Relaxed structures from a DFT study of the CsCl-type NiAl(110) / 6.9 Cl atoms per nm² / CsCl-type NiAl(110) junction

They can include metastable forms and reference structures, such as a clean host or a free molecule. Learned potentials proposed many of the starting structures, and made any amorphous part.

One of the parted halves (25 Al and 25 Ni atoms), relaxed in r2SCAN with the first 20 atoms held:
50
Lattice="7.0148 0 0 2.3382 8.267 0 0 0 35" pbc="T T F"
Ni 3.507 0 6.5
Al 5.846 0.827 6.5
Ni 1.169 1.653 6.5
Al 3.507 2.48 6.5
Ni 5.846 3.307 6.5
Al 1.169 4.133 6.5
Ni 3.507 4.96 6.5
Al 5.846 5.787 6.5
Ni 8.184 6.614 6.5
Al 3.507 7.44 6.5
Ni 0 0 8.525
Al 2.338 0.827 8.525
Ni 4.676 1.653 8.525
Al 7.015 2.48 8.525
Ni 2.338 3.307 8.525
Al 4.676 4.133 8.525
Ni 7.015 4.96 8.525
Al 2.338 5.787 8.525
Ni 4.676 6.614 8.525
Al 7.015 7.44 8.525
Ni 3.508 0 10.549
Al 5.846 0.827 10.539
Ni 1.169 1.653 10.549
Al 3.508 2.48 10.539
Ni 5.846 3.307 10.549
Al 1.169 4.133 10.539
Ni 3.507 4.96 10.549
Al 5.846 5.787 10.539
Ni 8.184 6.614 10.549
Al 3.508 7.44 10.539
Ni 0.001 0 12.543
Ni 4.677 1.654 12.543
Ni 2.339 3.307 12.543
Ni 7.015 4.96 12.542
Ni 4.677 6.614 12.543
Al 2.339 0.827 12.573
Al 7.015 2.48 12.573
Al 4.677 4.134 12.573
Al 2.339 5.787 12.573
Al 7.015 7.44 12.574
Ni 3.507 0 14.486
Ni 1.17 1.654 14.486
Ni 5.846 3.307 14.486
Ni 3.508 4.96 14.486
Ni 8.185 6.614 14.486
Al 5.846 0.827 14.658
Al 3.508 2.48 14.659
Al 1.17 4.134 14.658
Al 5.846 5.787 14.658
Al 3.508 7.44 14.659

One of the parted halves (25 Al, 4 Cl and 25 Ni atoms), relaxed in r2SCAN with the first 20 atoms held:
54
Lattice="7.0148 0 0 2.3382 8.267 0 0 0 35" pbc="T T F"
Ni 1.581 0.238 26.181
Al 3.919 1.065 26.181
Ni 6.257 1.891 26.181
Al 1.581 2.718 26.181
Ni 3.919 3.545 26.181
Al 6.257 4.371 26.181
Ni 1.581 5.198 26.181
Al 3.919 6.025 26.181
Ni 6.257 6.852 26.181
Al 8.595 7.678 26.181
Ni 5.088 0.238 28.206
Al 0.411 1.065 28.206
Ni 2.75 1.891 28.206
Al 5.088 2.718 28.206
Ni 7.426 3.545 28.206
Al 2.75 4.371 28.206
Ni 5.088 5.198 28.206
Al 7.426 6.025 28.206
Ni 2.75 6.852 28.206
Al 5.088 7.678 28.206
Cl 6.198 0.709 18.14
Cl 7.455 4.74 18.169
Cl 3.501 2.997 18.261
Cl 4.222 6.547 18.333
Al 0.439 1.124 20.02
Al 5.165 7.754 20.043
Al 5.072 2.762 20.124
Al 7.472 6.058 20.055
Ni 5.119 0.221 20.17
Ni 2.726 1.88 20.197
Ni 7.364 3.573 20.22
Al 2.739 4.346 20.158
Ni 5.066 5.232 20.342
Ni 2.809 6.774 20.279
Ni 1.614 0.26 22.04
Al 3.953 1.093 22.128
Ni 6.289 1.907 22.061
Al 1.584 2.744 22.141
Ni 3.921 3.567 22.126
Ni 1.582 5.24 22.104
Ni 6.284 6.892 22.067
Al 8.631 7.712 22.139
Al 6.269 4.399 22.186
Al 3.94 6.057 22.233
Al 0.419 1.066 24.134
Ni 2.754 1.89 24.147
Al 5.098 2.71 24.148
Al 5.089 7.687 24.142
Ni 5.084 0.231 24.154
Ni 7.432 3.543 24.172
Al 2.744 4.373 24.162
Ni 5.085 5.184 24.205
Al 7.419 6.033 24.151
Ni 2.73 6.852 24.192

One of the parted halves (25 Al, 1 Cl and 25 Ni atoms), relaxed in r2SCAN with the first 20 atoms held:
51
Lattice="7.0148 0 0 2.3382 8.267 0 0 0 35" pbc="T T F"
Ni 3.507 0 6.5
Al 5.846 0.827 6.5
Ni 1.169 1.653 6.5
Al 3.507 2.48 6.5
Ni 5.846 3.307 6.5
Al 1.169 4.133 6.5
Ni 3.507 4.96 6.5
Al 5.846 5.787 6.5
Ni 8.184 6.614 6.5
Al 3.507 7.44 6.5
Ni 0 0 8.525
Al 2.338 0.827 8.525
Ni 4.676 1.653 8.525
Al 7.015 2.48 8.525
Ni 2.338 3.307 8.525
Al 4.676 4.133 8.525
Ni 7.015 4.96 8.525
Al 2.338 5.787 8.525
Ni 4.676 6.614 8.525
Al 7.015 7.44 8.525
Ni 3.509 0.005 10.537
Al 5.837 0.83 10.546
Ni 1.165 1.652 10.549
Al 3.506 2.478 10.549
Ni 5.848 3.308 10.546
Ni 3.502 4.956 10.549
Al 5.842 5.786 10.54
Ni 8.19 6.614 10.537
Al 3.509 7.433 10.536
Al 1.172 4.128 10.553
Ni 6.992 4.938 12.546
Al 7.019 7.43 12.545
Ni 2.335 8.25 12.532
Al 2.318 0.798 12.553
Ni 4.649 1.654 12.595
Al 6.991 2.47 12.58
Ni 2.343 3.286 12.59
Al 4.663 4.117 12.571
Al 2.335 5.769 12.581
Ni 4.669 6.59 12.561
Ni 1.146 1.624 14.472
Ni 5.839 3.31 14.526
Ni 3.51 4.978 14.523
Ni 8.181 6.597 14.479
Ni 5.843 8.243 14.464
Al 5.85 0.771 14.627
Al 8.148 4.121 14.62
Al 5.887 5.835 14.593
Al 3.421 2.37 14.674
Al 3.499 7.442 14.661
Cl 4.318 3.621 16.407

One of the parted halves (25 Al, 3 Cl and 25 Ni atoms), relaxed in r2SCAN with the first 20 atoms held:
53
Lattice="7.0148 0 0 2.3382 8.267 0 0 0 35" pbc="T T F"
Ni 1.581 0.238 26.181
Al 3.919 1.065 26.181
Ni 6.257 1.891 26.181
Al 1.581 2.718 26.181
Ni 3.919 3.545 26.181
Al 6.257 4.371 26.181
Ni 1.581 5.198 26.181
Al 3.919 6.025 26.181
Ni 6.257 6.852 26.181
Al 8.595 7.678 26.181
Ni 5.088 0.238 28.206
Al 0.411 1.065 28.206
Ni 2.75 1.891 28.206
Al 5.088 2.718 28.206
Ni 7.426 3.545 28.206
Al 2.75 4.371 28.206
Ni 5.088 5.198 28.206
Al 7.426 6.025 28.206
Ni 2.75 6.852 28.206
Al 5.088 7.678 28.206
Cl 6.289 0.677 18.117
Cl 7.532 4.846 18.138
Cl 4.266 6.512 18.355
Al 0.482 1.154 20.001
Al 5.174 7.816 20.03
Ni 5.116 0.276 20.146
Al 5.037 2.772 20.129
Al 7.486 6.085 20.051
Ni 7.412 3.58 20.186
Al 2.757 4.303 20.174
Ni 2.764 1.926 20.277
Ni 5.025 5.212 20.256
Ni 2.828 6.789 20.287
Ni 6.279 6.894 22.042
Ni 1.613 0.253 22.089
Al 3.97 1.09 22.15
Ni 6.295 1.923 22.052
Al 6.273 4.409 22.141
Ni 1.597 5.254 22.099
Al 8.625 7.73 22.12
Al 1.576 2.757 22.158
Ni 3.933 3.581 22.216
Al 3.955 6.05 22.216
Al 0.414 1.074 24.14
Al 7.419 6.035 24.138
Al 5.096 7.679 24.147
Ni 5.085 0.226 24.166
Ni 2.753 1.887 24.153
Al 5.111 2.704 24.16
Ni 7.426 3.551 24.168
Al 2.736 4.388 24.176
Ni 5.09 5.175 24.196
Ni 2.739 6.872 24.168
